Relaxed structures: BiOCl on HfS3

In the stack, the two sheets are strained by up to about 3% to share a cell.

The stack (Bi12Cl12Hf10O12S30), relaxed in r2SCAN+rVV10:
76
Lattice="8.7101 0 0 3.2182 10.3709 0 0 0 28.5475" pbc="T T F"
S 1.198 0.149 6.99
S 2.419 1.827 6.984
S 7.067 2.228 6.985
S 8.292 3.902 6.981
S 4.23 4.301 6.986
S 5.455 5.975 6.982
S 10.099 6.378 6.986
S 2.612 8.053 6.984
S 7.258 8.446 6.99
S 8.481 10.122 6.982
Hf 9.102 2.03 8.559
Hf 6.262 4.103 8.56
Hf 3.423 6.178 8.559
Hf 9.292 8.251 8.563
Hf 6.451 10.325 8.56
S 4.747 2.026 9.442
S 1.907 4.108 9.447
S 4.938 8.251 9.447
S 10.81 10.328 9.442
S 7.777 6.178 9.45
S 1.814 0.994 10.429
S 7.686 3.067 10.426
S 4.843 5.143 10.427
S 10.714 7.213 10.43
S 7.87 9.29 10.43
Hf 6.17 0.994 11.308
Hf 3.325 3.063 11.311
Hf 9.196 5.138 11.322
Hf 6.359 7.218 11.32
Hf 3.521 9.296 11.313
S 5.368 2.883 12.843
S 8.191 0.788 12.911
S 4.153 1.202 12.912
S 1.296 3.258 12.89
S 2.518 4.935 12.899
S 7.163 5.348 12.913
S 8.397 7.016 12.895
S 4.324 7.422 12.887
S 5.55 9.097 12.894
S 10.189 9.482 12.856
Cl 2.028 1.036 16.235
Cl 8.911 4.5 16.236
Cl 7.071 7.946 16.238
Cl 5.468 2.757 16.273
Cl 3.641 6.215 16.262
Cl 10.526 9.682 16.274
Bi 4.662 0.172 17.624
Bi 8.108 1.897 17.624
Bi 2.832 3.628 17.624
Bi 6.275 5.357 17.623
Bi 9.713 7.082 17.624
Bi 4.446 8.813 17.623
O 0.313 0.171 18.876
O 6.386 1.034 18.894
O 3.748 1.897 18.874
O 1.115 2.763 18.894
O 7.193 3.628 18.875
O 4.555 4.491 18.893
O 1.918 5.355 18.875
O 7.995 6.22 18.893
O 5.36 7.084 18.874
O 2.725 7.947 18.894
O 8.798 8.811 18.875
O 6.164 9.677 18.892
Bi 2.03 1.035 20.145
Bi 5.47 2.763 20.142
Bi 8.908 4.491 20.145
Bi 3.639 6.221 20.143
Bi 7.079 7.949 20.144
Bi 10.517 9.677 20.143
Cl 4.667 0.169 21.521
Cl 8.106 1.9 21.525
Cl 2.836 3.627 21.523
Cl 6.277 5.355 21.521
Cl 9.715 7.085 21.525
Cl 4.446 8.813 21.523
